Relaxed structures from a DFT study of the reaction Si2H6(g) → SiH3* + SiH3* (dissociative adsorption; the two halves go to the two atoms of one dimer) at whichever two nearby dimer atoms give the lowest path (bare Ge and bare Ge) on clean Ge(001)-2×1

They can include metastable forms and reference structures, such as a clean host or a free molecule. Learned potentials proposed many of the starting structures, and made any amorphous part.

A slab (Ge112H38Si2), relaxed in r2SCAN+rVV10 with the first 64 atoms held:
152
Lattice="16.001 0 0 0 16.001 0 0 0 27.5" pbc="T T F"
H 2 0.829 6
H 6 0.829 6
H 10.001 0.829 6
H 14.001 0.829 6
H 2 3.171 6
H 6 3.171 6
H 10.001 3.171 6
H 14.001 3.171 6
H 2 4.829 6
H 6 4.829 6
H 10.001 4.829 6
H 14.001 4.829 6
H 2 7.171 6
H 6 7.171 6
H 10.001 7.171 6
H 14.001 7.171 6
H 2 8.83 6
H 6 8.83 6
H 10.001 8.83 6
H 14.001 8.83 6
H 2 11.172 6
H 6 11.172 6
H 10.001 11.172 6
H 14.001 11.172 6
H 2 12.83 6
H 6 12.83 6
H 10.001 12.83 6
H 14.001 12.83 6
H 2 15.172 6
H 6 15.172 6
H 10.001 15.172 6
H 14.001 15.172 6
Ge 2 2 7
Ge 6 2 7
Ge 10.001 2 7
Ge 14.001 2 7
Ge 2 6 7
Ge 6 6 7
Ge 10.001 6 7
Ge 14.001 6 7
Ge 2 10.001 7
Ge 6 10.001 7
Ge 10.001 10.001 7
Ge 14.001 10.001 7
Ge 2 14.001 7
Ge 6 14.001 7
Ge 10.001 14.001 7
Ge 14.001 14.001 7
Ge 0 2 8.414
Ge 4 2 8.414
Ge 8.001 2 8.414
Ge 12.001 2 8.414
Ge 0 6 8.414
Ge 4 6 8.414
Ge 8.001 6 8.414
Ge 12.001 6 8.414
Ge 0 10.001 8.414
Ge 4 10.001 8.414
Ge 8.001 10.001 8.414
Ge 12.001 10.001 8.414
Ge 0 14.001 8.414
Ge 4 14.001 8.414
Ge 8.001 14.001 8.414
Ge 12.001 14.001 8.414
Ge 4.059 -0.001 9.827
Ge 7.986 0 9.827
Ge 12.064 -0.001 9.826
Ge 15.985 0.004 9.82
Ge 4.012 4 9.825
Ge 7.936 4 9.826
Ge 12.013 4 9.826
Ge 15.939 4.001 9.824
Ge 4.058 8.001 9.826
Ge 7.985 8.001 9.826
Ge 12.064 8 9.825
Ge 15.984 7.997 9.819
Ge 4.014 12 9.823
Ge 7.94 12.001 9.824
Ge 12.021 12.002 9.822
Ge 15.941 12.001 9.82
Ge 2.021 0.005 11.143
Ge 10.032 0 11.149
Ge 1.969 3.999 11.148
Ge 9.968 4.001 11.148
Ge 2.02 7.995 11.142
Ge 10.032 8.001 11.145
Ge 1.969 12 11.139
Ge 9.976 12.003 11.138
Ge 14.034 0 11.329
Ge 5.969 4 11.333
Ge 13.971 4 11.33
Ge 6.028 8.002 11.332
Ge 14.032 7.999 11.327
Ge 5.973 12.001 11.329
Ge 13.976 12.002 11.328
Ge 6.028 15.998 11.334
Ge 2.001 2.001 12.538
Ge 10.003 2 12.54
Ge 2 5.998 12.536
Ge 10 6.003 12.538
Ge 1.997 9.993 12.516
Ge 10.009 10.007 12.527
Ge 1.999 14.007 12.515
Ge 10.008 13.996 12.535
Ge 5.998 1.999 12.794
Ge 14.006 2 12.791
Ge 5.997 6.002 12.795
Ge 14.003 6 12.791
Ge 5.998 10.003 12.792
Ge 14.018 9.999 12.785
Ge 5.997 13.997 12.796
Ge 14.022 14.001 12.79
Ge 3.912 1.869 14.136
Ge 11.919 1.875 14.132
Ge 0.09 2.127 14.134
Ge 8.085 2.128 14.132
Ge 0.088 5.868 14.131
Ge 8.085 5.869 14.134
Ge 3.911 6.133 14.136
Ge 11.914 6.13 14.129
Ge 3.882 9.877 14.083
Ge 11.928 9.864 14.117
Ge 0.1 10.141 14.129
Ge 8.101 10.122 14.112
Ge 0.107 13.858 14.132
Ge 8.096 13.873 14.127
Ge 3.88 14.129 14.088
Ge 11.932 14.138 14.122
Ge 8.993 0.003 14.919
Ge 3.01 4.001 14.924
Ge 11.013 4.002 14.919
Ge 0.987 8.003 14.9
Ge 8.992 7.995 14.917
Ge 11.067 12 14.911
Ge 0.998 15.996 14.907
Ge 3.05 12.002 15.029
H 5.932 12.12 15.489
Ge 11.385 0.001 15.742
Ge 0.617 3.999 15.744
Ge 8.624 3.998 15.745
Ge 3.369 8.024 15.719
Ge 11.383 8.004 15.739
Ge 8.677 11.993 15.713
Ge 3.383 15.983 15.73
Ge 0.589 11.997 15.793
H 3.916 11.915 16.756
H 6.524 8.978 16.885
Si 5.476 11.961 16.884
H 5.715 13.204 17.657
Si 6.153 9.972 17.925
H 5.051 9.441 18.763
H 7.329 10.27 18.779

A slab (Ge112H38Si2), relaxed in r2SCAN+rVV10 with the first 64 atoms held:
152
Lattice="16.001 0 0 0 16.001 0 0 0 27.5" pbc="T T F"
H 2 0.829 6
H 6 0.829 6
H 10.001 0.829 6
H 14.001 0.829 6
H 2 3.171 6
H 6 3.171 6
H 10.001 3.171 6
H 14.001 3.171 6
H 2 4.829 6
H 6 4.829 6
H 10.001 4.829 6
H 14.001 4.829 6
H 2 7.171 6
H 6 7.171 6
H 10.001 7.171 6
H 14.001 7.171 6
H 2 8.83 6
H 6 8.83 6
H 10.001 8.83 6
H 14.001 8.83 6
H 2 11.172 6
H 6 11.172 6
H 10.001 11.172 6
H 14.001 11.172 6
H 2 12.83 6
H 6 12.83 6
H 10.001 12.83 6
H 14.001 12.83 6
H 2 15.172 6
H 6 15.172 6
H 10.001 15.172 6
H 14.001 15.172 6
Ge 2 2 7
Ge 6 2 7
Ge 10.001 2 7
Ge 14.001 2 7
Ge 2 6 7
Ge 6 6 7
Ge 10.001 6 7
Ge 14.001 6 7
Ge 2 10.001 7
Ge 6 10.001 7
Ge 10.001 10.001 7
Ge 14.001 10.001 7
Ge 2 14.001 7
Ge 6 14.001 7
Ge 10.001 14.001 7
Ge 14.001 14.001 7
Ge 0 2 8.414
Ge 4 2 8.414
Ge 8.001 2 8.414
Ge 12.001 2 8.414
Ge 0 6 8.414
Ge 4 6 8.414
Ge 8.001 6 8.414
Ge 12.001 6 8.414
Ge 0 10.001 8.414
Ge 4 10.001 8.414
Ge 8.001 10.001 8.414
Ge 12.001 10.001 8.414
Ge 0 14.001 8.414
Ge 4 14.001 8.414
Ge 8.001 14.001 8.414
Ge 12.001 14.001 8.414
Ge 4.062 0 9.823
Ge 7.988 0 9.824
Ge 12.063 0 9.824
Ge 15.987 0 9.825
Ge 4.012 4 9.824
Ge 7.939 4.001 9.824
Ge 12.015 3.998 9.823
Ge 15.937 4 9.824
Ge 4.062 8 9.823
Ge 7.989 8.001 9.824
Ge 12.062 8 9.823
Ge 15.987 8.001 9.825
Ge 4.013 12 9.825
Ge 7.942 12 9.826
Ge 12.018 12.002 9.821
Ge 15.937 12 9.825
Ge 2.031 0 11.144
Ge 10.032 0.001 11.147
Ge 1.967 4.001 11.145
Ge 9.973 3.997 11.144
Ge 2.032 8.002 11.145
Ge 10.033 8.002 11.145
Ge 1.968 11.999 11.146
Ge 9.978 12.002 11.142
Ge 6.03 0.002 11.327
Ge 14.029 -0.001 11.331
Ge 5.969 4 11.328
Ge 13.969 4.001 11.33
Ge 6.03 8.002 11.326
Ge 14.028 8.001 11.329
Ge 5.971 12 11.329
Ge 13.969 11.998 11.332
Ge 1.998 2 12.534
Ge 9.999 1.999 12.538
Ge 1.997 6.001 12.534
Ge 9.996 5.996 12.523
Ge 2 10 12.538
Ge 10 10.008 12.527
Ge 1.999 14.001 12.533
Ge 10.002 14 12.532
Ge 5.999 2.001 12.79
Ge 13.997 2 12.791
Ge 5.996 6.001 12.786
Ge 13.991 6.001 12.791
Ge 6 10 12.789
Ge 13.989 9.998 12.795
Ge 5.996 14.003 12.786
Ge 13.998 14 12.792
Ge 3.912 1.873 14.127
Ge 11.911 1.872 14.134
Ge 0.084 2.127 14.128
Ge 8.083 2.134 14.132
Ge 0.081 5.87 14.127
Ge 8.096 5.865 14.095
Ge 3.911 6.13 14.127
Ge 11.901 6.136 14.126
Ge 3.916 9.873 14.132
Ge 11.901 9.861 14.138
Ge 0.082 10.127 14.128
Ge 8.104 10.131 14.095
Ge 0.086 13.869 14.128
Ge 8.084 13.879 14.118
Ge 3.912 14.131 14.127
Ge 11.91 14.128 14.132
Ge 8.985 0.004 14.916
Ge 3.012 4.001 14.914
Ge 11.006 4.004 14.906
Ge 0.981 7.997 14.917
Ge 3.014 12.002 14.915
Ge 11.01 11.997 14.91
Ge 0.985 15.999 14.915
Ge 8.932 7.996 14.995
Ge 3.376 0.001 15.74
Ge 11.375 -0.001 15.742
Ge 0.621 3.999 15.739
Ge 8.618 4.016 15.73
Ge 3.375 8 15.74
Ge 0.623 11.998 15.739
Ge 8.615 12.004 15.714
Ge 11.382 7.991 15.771
H 8.042 7.832 16.731
H 6.429 9.604 17.009
Si 7.404 8.78 17.76
H 10.251 10.205 17.891
H 6.691 7.847 18.669
Si 9.133 9.946 18.828
H 8.605 11.219 19.374
H 9.621 9.091 19.942

A slab (Ge112H38Si2), relaxed in r2SCAN+rVV10 with the first 64 atoms held:
152
Lattice="16.001 0 0 0 16.001 0 0 0 27.5" pbc="T T F"
H 2 0.829 6
H 6 0.829 6
H 10.001 0.829 6
H 14.001 0.829 6
H 2 3.171 6
H 6 3.171 6
H 10.001 3.171 6
H 14.001 3.171 6
H 2 4.829 6
H 6 4.829 6
H 10.001 4.829 6
H 14.001 4.829 6
H 2 7.171 6
H 6 7.171 6
H 10.001 7.171 6
H 14.001 7.171 6
H 2 8.83 6
H 6 8.83 6
H 10.001 8.83 6
H 14.001 8.83 6
H 2 11.172 6
H 6 11.172 6
H 10.001 11.172 6
H 14.001 11.172 6
H 2 12.83 6
H 6 12.83 6
H 10.001 12.83 6
H 14.001 12.83 6
H 2 15.172 6
H 6 15.172 6
H 10.001 15.172 6
H 14.001 15.172 6
Ge 2 2 7
Ge 6 2 7
Ge 10.001 2 7
Ge 14.001 2 7
Ge 2 6 7
Ge 6 6 7
Ge 10.001 6 7
Ge 14.001 6 7
Ge 2 10.001 7
Ge 6 10.001 7
Ge 10.001 10.001 7
Ge 14.001 10.001 7
Ge 2 14.001 7
Ge 6 14.001 7
Ge 10.001 14.001 7
Ge 14.001 14.001 7
Ge 0 2 8.414
Ge 4 2 8.414
Ge 8.001 2 8.414
Ge 12.001 2 8.414
Ge 0 6 8.414
Ge 4 6 8.414
Ge 8.001 6 8.414
Ge 12.001 6 8.414
Ge 0 10.001 8.414
Ge 4 10.001 8.414
Ge 8.001 10.001 8.414
Ge 12.001 10.001 8.414
Ge 0 14.001 8.414
Ge 4 14.001 8.414
Ge 8.001 14.001 8.414
Ge 12.001 14.001 8.414
Ge 4.063 -0.001 9.823
Ge 7.988 0.001 9.826
Ge 12.062 0 9.825
Ge 15.986 0.001 9.825
Ge 4.012 4 9.824
Ge 7.939 4.001 9.824
Ge 12.018 3.997 9.82
Ge 15.937 4 9.823
Ge 4.065 8.001 9.823
Ge 7.988 8 9.825
Ge 12.061 8.001 9.824
Ge 15.987 8.001 9.825
Ge 4.013 12 9.826
Ge 7.937 12.001 9.824
Ge 12.013 12.002 9.823
Ge 15.937 12.002 9.822
Ge 2.032 0.001 11.143
Ge 10.033 0 11.15
Ge 1.966 4 11.144
Ge 9.977 3.995 11.138
Ge 2.033 8.001 11.144
Ge 10.032 8.001 11.148
Ge 1.966 12 11.144
Ge 9.97 12 11.143
Ge 14.028 0.002 11.332
Ge 5.969 4 11.328
Ge 13.97 4.001 11.328
Ge 6.031 8.002 11.329
Ge 14.029 8.001 11.328
Ge 5.97 11.999 11.331
Ge 13.969 12.004 11.326
Ge 6.029 15.999 11.328
Ge 1.997 2 12.535
Ge 9.996 2.003 12.539
Ge 1.999 6.001 12.533
Ge 9.998 5.988 12.52
Ge 1.997 10.001 12.535
Ge 9.984 10.006 12.531
Ge 1.997 14.002 12.532
Ge 9.997 13.999 12.536
Ge 5.995 1.998 12.785
Ge 13.995 2.003 12.792
Ge 5.999 6.001 12.788
Ge 13.995 6 12.789
Ge 6.001 10 12.795
Ge 13.995 10.004 12.783
Ge 5.998 14 12.792
Ge 13.996 14.002 12.792
Ge 3.912 1.872 14.126
Ge 11.908 1.881 14.134
Ge 0.082 2.129 14.128
Ge 8.076 2.128 14.127
Ge 0.083 5.87 14.126
Ge 8.103 5.854 14.091
Ge 3.913 6.132 14.128
Ge 11.907 6.133 14.122
Ge 3.912 9.872 14.129
Ge 11.904 9.887 14.111
Ge 0.079 10.13 14.126
Ge 8.095 10.134 14.123
Ge 0.084 13.871 14.126
Ge 8.083 13.868 14.131
Ge 3.91 14.132 14.127
Ge 11.91 14.136 14.133
Ge 0.983 -0.001 14.913
Ge 8.98 0 14.913
Ge 3.013 4.002 14.912
Ge 11.006 4.009 14.924
Ge 0.979 8 14.914
Ge 3.011 12.002 14.913
Ge 11.006 12.008 14.913
Ge 8.935 7.988 14.992
Ge 3.373 0.001 15.74
Ge 11.37 0.007 15.74
Ge 0.622 4 15.74
Ge 8.602 4.006 15.733
Ge 3.371 8.002 15.74
Ge 11.393 8.015 15.72
Ge 0.62 12 15.739
Ge 8.618 11.997 15.745
H 8.098 7.754 16.731
H 10.76 5.626 17.552
H 9.308 9.38 18.043
Si 8.701 8.032 18.123
Si 10.197 6.33 18.73
H 7.491 8.082 18.986
H 11.292 6.944 19.521
H 9.468 5.353 19.578

A slab (Ge112H38Si2), relaxed in r2SCAN+rVV10 with the first 64 atoms held:
152
Lattice="16.001 0 0 0 16.001 0 0 0 27.5" pbc="T T F"
H 2 0.829 6
H 6 0.829 6
H 10.001 0.829 6
H 14.001 0.829 6
H 2 3.171 6
H 6 3.171 6
H 10.001 3.171 6
H 14.001 3.171 6
H 2 4.829 6
H 6 4.829 6
H 10.001 4.829 6
H 14.001 4.829 6
H 2 7.171 6
H 6 7.171 6
H 10.001 7.171 6
H 14.001 7.171 6
H 2 8.83 6
H 6 8.83 6
H 10.001 8.83 6
H 14.001 8.83 6
H 2 11.172 6
H 6 11.172 6
H 10.001 11.172 6
H 14.001 11.172 6
H 2 12.83 6
H 6 12.83 6
H 10.001 12.83 6
H 14.001 12.83 6
H 2 15.172 6
H 6 15.172 6
H 10.001 15.172 6
H 14.001 15.172 6
Ge 2 2 7
Ge 6 2 7
Ge 10.001 2 7
Ge 14.001 2 7
Ge 2 6 7
Ge 6 6 7
Ge 10.001 6 7
Ge 14.001 6 7
Ge 2 10.001 7
Ge 6 10.001 7
Ge 10.001 10.001 7
Ge 14.001 10.001 7
Ge 2 14.001 7
Ge 6 14.001 7
Ge 10.001 14.001 7
Ge 14.001 14.001 7
Ge 0 2 8.414
Ge 4 2 8.414
Ge 8.001 2 8.414
Ge 12.001 2 8.414
Ge 0 6 8.414
Ge 4 6 8.414
Ge 8.001 6 8.414
Ge 12.001 6 8.414
Ge 0 10.001 8.414
Ge 4 10.001 8.414
Ge 8.001 10.001 8.414
Ge 12.001 10.001 8.414
Ge 0 14.001 8.414
Ge 4 14.001 8.414
Ge 8.001 14.001 8.414
Ge 12.001 14.001 8.414
Ge 4.05 0.003 9.816
Ge 7.979 0.001 9.817
Ge 15.982 0.001 9.823
Ge 4.02 4.002 9.832
Ge 7.945 4 9.831
Ge 12.011 3.995 9.828
Ge 15.938 4.001 9.823
Ge 4.054 7.997 9.82
Ge 7.98 7.999 9.823
Ge 12.049 8.006 9.834
Ge 15.98 8 9.826
Ge 4.015 12 9.823
Ge 7.96 12 9.822
Ge 12.04 12.002 9.812
Ge 15.944 12 9.824
Ge 12.058 15.998 9.826
Ge 2.025 0.003 11.143
Ge 10.014 0.005 11.143
Ge 1.969 4.004 11.145
Ge 2.028 7.999 11.144
Ge 1.974 11.998 11.148
Ge 10.005 11.985 11.129
Ge 9.974 4.008 11.162
Ge 10.005 7.987 11.162
Ge 6.018 0.021 11.31
Ge 14.028 0.001 11.331
Ge 5.981 4.017 11.343
Ge 13.971 4.005 11.327
Ge 6.019 7.976 11.318
Ge 14.025 7.999 11.332
Ge 5.987 11.992 11.313
Ge 13.982 11.996 11.335
Ge 2.001 2.002 12.533
Ge 10.016 1.994 12.55
Ge 1.999 6.002 12.54
Ge 2.002 9.997 12.539
Ge 10.075 10.012 12.53
Ge 2.003 14.003 12.529
Ge 10.081 13.986 12.497
Ge 9.98 5.992 12.557
Ge 5.958 14.009 12.742
Ge 5.997 2.006 12.792
Ge 14.005 2.005 12.787
Ge 6.03 6.007 12.83
Ge 13.979 5.998 12.792
Ge 5.975 9.986 12.759
Ge 13.988 9.993 12.796
Ge 14.009 14.005 12.789
Ge 8.084 9.858 14.048
Ge 8.067 14.049 14.038
Ge 3.911 1.878 14.129
Ge 11.929 1.896 14.142
Ge 0.087 2.131 14.129
Ge 8.079 2.178 14.142
Ge 0.072 5.868 14.121
Ge 3.919 6.136 14.133
Ge 11.902 6.173 14.139
Ge 11.913 9.847 14.144
Ge 3.915 9.858 14.139
Ge 0.08 10.126 14.12
Ge 0.094 13.872 14.125
Ge 3.907 14.136 14.132
Ge 11.92 14.11 14.118
Ge 8.137 5.949 14.153
Ge 0.987 0.002 14.915
Ge 9.091 0.098 14.919
Ge 3.011 4.01 14.916
Ge 11.011 4.033 14.905
Ge 0.971 7.995 14.909
Ge 3.023 11.995 14.91
Ge 8.949 11.957 14.879
Ge 11.419 11.989 15.275
Ge 8.882 7.956 15.394
Ge 3.381 0.009 15.747
Ge 0.62 4.004 15.739
Ge 8.632 4.043 15.727
Ge 0.632 11.996 15.733
Ge 11.461 15.993 15.736
Ge 3.358 7.993 15.754
Ge 11.429 8.011 15.81
H 6.209 8.305 17.152
Si 7.672 8.255 17.423
Si 11.701 12.013 17.641
H 8.078 9.553 18.029
H 13.152 12.031 17.957
H 11.08 10.798 18.225
H 11.056 13.22 18.215
H 7.944 7.166 18.396

A slab (Ge112H38Si2), relaxed in r2SCAN+rVV10 with the first 64 atoms held:
152
Lattice="16.001 0 0 0 16.001 0 0 0 27.5" pbc="T T F"
H 2 0.829 6
H 6 0.829 6
H 10.001 0.829 6
H 14.001 0.829 6
H 2 3.171 6
H 6 3.171 6
H 10.001 3.171 6
H 14.001 3.171 6
H 2 4.829 6
H 6 4.829 6
H 10.001 4.829 6
H 14.001 4.829 6
H 2 7.171 6
H 6 7.171 6
H 10.001 7.171 6
H 14.001 7.171 6
H 2 8.83 6
H 6 8.83 6
H 10.001 8.83 6
H 14.001 8.83 6
H 2 11.172 6
H 6 11.172 6
H 10.001 11.172 6
H 14.001 11.172 6
H 2 12.83 6
H 6 12.83 6
H 10.001 12.83 6
H 14.001 12.83 6
H 2 15.172 6
H 6 15.172 6
H 10.001 15.172 6
H 14.001 15.172 6
Ge 2 2 7
Ge 6 2 7
Ge 10.001 2 7
Ge 14.001 2 7
Ge 2 6 7
Ge 6 6 7
Ge 10.001 6 7
Ge 14.001 6 7
Ge 2 10.001 7
Ge 6 10.001 7
Ge 10.001 10.001 7
Ge 14.001 10.001 7
Ge 2 14.001 7
Ge 6 14.001 7
Ge 10.001 14.001 7
Ge 14.001 14.001 7
Ge 0 2 8.414
Ge 4 2 8.414
Ge 8.001 2 8.414
Ge 12.001 2 8.414
Ge 0 6 8.414
Ge 4 6 8.414
Ge 8.001 6 8.414
Ge 12.001 6 8.414
Ge 0 10.001 8.414
Ge 4 10.001 8.414
Ge 8.001 10.001 8.414
Ge 12.001 10.001 8.414
Ge 0 14.001 8.414
Ge 4 14.001 8.414
Ge 8.001 14.001 8.414
Ge 12.001 14.001 8.414
Ge 4.05 0.003 9.816
Ge 7.979 0.002 9.817
Ge 15.98 0.001 9.822
Ge 4.021 4.001 9.832
Ge 7.947 4 9.831
Ge 12.013 3.996 9.827
Ge 15.938 4.001 9.824
Ge 4.054 7.997 9.82
Ge 7.981 8 9.823
Ge 12.05 8.006 9.834
Ge 15.98 8 9.826
Ge 4.014 12 9.823
Ge 7.959 11.999 9.822
Ge 12.039 12.002 9.812
Ge 15.943 12 9.824
Ge 12.056 15.998 9.826
Ge 2.024 0.004 11.142
Ge 10.013 0.007 11.141
Ge 1.969 4.005 11.145
Ge 2.028 7.999 11.145
Ge 1.973 11.997 11.149
Ge 10.004 11.987 11.13
Ge 9.978 4.007 11.161
Ge 10.007 7.991 11.163
Ge 6.018 0.019 11.31
Ge 14.027 0.001 11.331
Ge 5.982 4.014 11.343
Ge 13.971 4.003 11.327
Ge 6.019 7.976 11.318
Ge 14.025 7.998 11.333
Ge 5.986 11.992 11.313
Ge 13.981 11.996 11.335
Ge 1.999 2.002 12.533
Ge 10.009 1.994 12.547
Ge 2 6.003 12.541
Ge 2 9.997 12.54
Ge 10.071 10.016 12.534
Ge 2.001 14.004 12.529
Ge 10.075 13.989 12.494
Ge 9.98 5.993 12.552
Ge 5.957 14.008 12.742
Ge 5.997 2.002 12.792
Ge 14.002 2.003 12.79
Ge 6.031 6.005 12.829
Ge 13.979 5.998 12.795
Ge 5.974 9.987 12.758
Ge 13.987 9.993 12.8
Ge 14.007 14.005 12.789
Ge 8.065 14.042 14.039
Ge 3.91 1.877 14.128
Ge 11.921 1.892 14.14
Ge 0.086 2.132 14.129
Ge 8.079 2.168 14.143
Ge 0.073 5.868 14.123
Ge 8.139 5.94 14.149
Ge 3.921 6.137 14.134
Ge 11.9 6.17 14.138
Ge 11.911 9.849 14.148
Ge 3.915 9.858 14.139
Ge 8.079 9.859 14.051
Ge 0.079 10.127 14.124
Ge 0.092 13.873 14.125
Ge 3.906 14.137 14.131
Ge 11.914 14.107 14.11
Ge 0.987 0.003 14.916
Ge 9.086 0.086 14.927
Ge 3.014 4.009 14.914
Ge 11.003 4.03 14.907
Ge 0.972 7.995 14.91
Ge 3.025 11.996 14.909
Ge 8.941 11.953 14.895
Ge 11.411 11.992 15.276
Ge 8.874 7.951 15.39
Ge 3.381 0.009 15.746
Ge 0.625 4.004 15.739
Ge 8.625 4.037 15.731
Ge 0.636 11.998 15.733
Ge 11.461 15.986 15.734
Ge 3.359 7.994 15.755
Ge 11.418 8.007 15.805
H 6.18 8.288 17.112
Si 7.638 8.22 17.407
Si 11.819 12.121 17.619
H 13.272 12.362 17.809
H 8.044 9.5 18.052
H 11.058 13.255 18.201
H 11.427 10.862 18.3
H 7.885 7.105 18.356

A slab (Ge112H38Si2), relaxed in r2SCAN+rVV10 with the first 64 atoms held:
152
Lattice="16.001 0 0 0 16.001 0 0 0 27.5" pbc="T T F"
H 2 0.829 6
H 6 0.829 6
H 10.001 0.829 6
H 14.001 0.829 6
H 2 3.171 6
H 6 3.171 6
H 10.001 3.171 6
H 14.001 3.171 6
H 2 4.829 6
H 6 4.829 6
H 10.001 4.829 6
H 14.001 4.829 6
H 2 7.171 6
H 6 7.171 6
H 10.001 7.171 6
H 14.001 7.171 6
H 2 8.83 6
H 6 8.83 6
H 10.001 8.83 6
H 14.001 8.83 6
H 2 11.172 6
H 6 11.172 6
H 10.001 11.172 6
H 14.001 11.172 6
H 2 12.83 6
H 6 12.83 6
H 10.001 12.83 6
H 14.001 12.83 6
H 2 15.172 6
H 6 15.172 6
H 10.001 15.172 6
H 14.001 15.172 6
Ge 2 2 7
Ge 6 2 7
Ge 10.001 2 7
Ge 14.001 2 7
Ge 2 6 7
Ge 6 6 7
Ge 10.001 6 7
Ge 14.001 6 7
Ge 2 10.001 7
Ge 6 10.001 7
Ge 10.001 10.001 7
Ge 14.001 10.001 7
Ge 2 14.001 7
Ge 6 14.001 7
Ge 10.001 14.001 7
Ge 14.001 14.001 7
Ge 0 2 8.414
Ge 4 2 8.414
Ge 8.001 2 8.414
Ge 12.001 2 8.414
Ge 0 6 8.414
Ge 4 6 8.414
Ge 8.001 6 8.414
Ge 12.001 6 8.414
Ge 0 10.001 8.414
Ge 4 10.001 8.414
Ge 8.001 10.001 8.414
Ge 12.001 10.001 8.414
Ge 0 14.001 8.414
Ge 4 14.001 8.414
Ge 8.001 14.001 8.414
Ge 12.001 14.001 8.414
Ge 4.064 0 9.823
Ge 7.989 0 9.827
Ge 12.062 0 9.825
Ge 15.986 0 9.827
Ge 4.017 4.001 9.827
Ge 7.939 3.999 9.824
Ge 12.014 3.997 9.82
Ge 15.941 4 9.822
Ge 4.065 8 9.826
Ge 7.979 8.001 9.821
Ge 12.051 8 9.82
Ge 15.99 8.001 9.825
Ge 4.017 12 9.827
Ge 7.938 12.003 9.823
Ge 12.015 12.004 9.819
Ge 15.941 12.002 9.822
Ge 2.032 0.001 11.144
Ge 1.969 4.001 11.145
Ge 9.974 3.998 11.14
Ge 2.034 8.002 11.148
Ge 10.021 8 11.141
Ge 1.97 12 11.145
Ge 9.975 12.003 11.138
Ge 10.034 0 11.152
Ge 6.03 0 11.331
Ge 14.026 0 11.334
Ge 5.974 4.007 11.335
Ge 13.971 3.993 11.321
Ge 6.028 8 11.337
Ge 14.021 8.001 11.316
Ge 5.974 11.994 11.335
Ge 13.971 12.008 11.321
Ge 1.998 2 12.534
Ge 9.993 2.003 12.539
Ge 1.999 6 12.538
Ge 9.956 5.993 12.506
Ge 1.999 10.002 12.54
Ge 9.956 10.009 12.504
Ge 1.997 14.001 12.532
Ge 9.993 13.997 12.536
Ge 5.995 2.002 12.789
Ge 13.996 2.002 12.795
Ge 6.015 6.001 12.806
Ge 14.011 5.999 12.771
Ge 6.015 10 12.804
Ge 14.011 10.002 12.77
Ge 5.995 13.999 12.791
Ge 13.997 13.999 12.796
Ge 3.91 1.873 14.13
Ge 11.909 1.861 14.137
Ge 0.084 2.128 14.129
Ge 8.078 2.13 14.133
Ge 0.083 5.867 14.133
Ge 8.12 5.916 14.12
Ge 11.893 6.03 14.054
Ge 3.916 6.132 14.131
Ge 3.918 9.87 14.131
Ge 11.893 9.972 14.052
Ge 0.082 10.13 14.133
Ge 8.12 10.086 14.117
Ge 0.086 13.869 14.128
Ge 8.079 13.87 14.132
Ge 3.908 14.13 14.129
Ge 11.907 14.141 14.135
Ge 0.984 -0.001 14.915
Ge 8.979 0 14.919
Ge 3.012 4.004 14.917
Ge 10.953 3.958 14.935
Ge 0.979 7.999 14.917
Ge 3.012 11.998 14.916
Ge 10.952 12.044 14.936
Ge 8.67 8.001 15.315
Ge 11.175 8.001 15.34
Ge 3.374 0.001 15.743
Ge 11.371 0 15.749
Ge 0.618 3.997 15.746
Ge 8.573 4.02 15.733
Ge 3.368 8.001 15.745
Ge 0.619 12.001 15.746
Ge 8.572 11.979 15.733
H 13.708 8.013 17.255
Si 12.235 8.013 17.465
Si 7.947 8.018 17.581
H 6.466 8.132 17.622
H 11.856 6.805 18.242
H 11.855 9.231 18.225
H 8.36 6.764 18.26
H 8.545 9.174 18.298
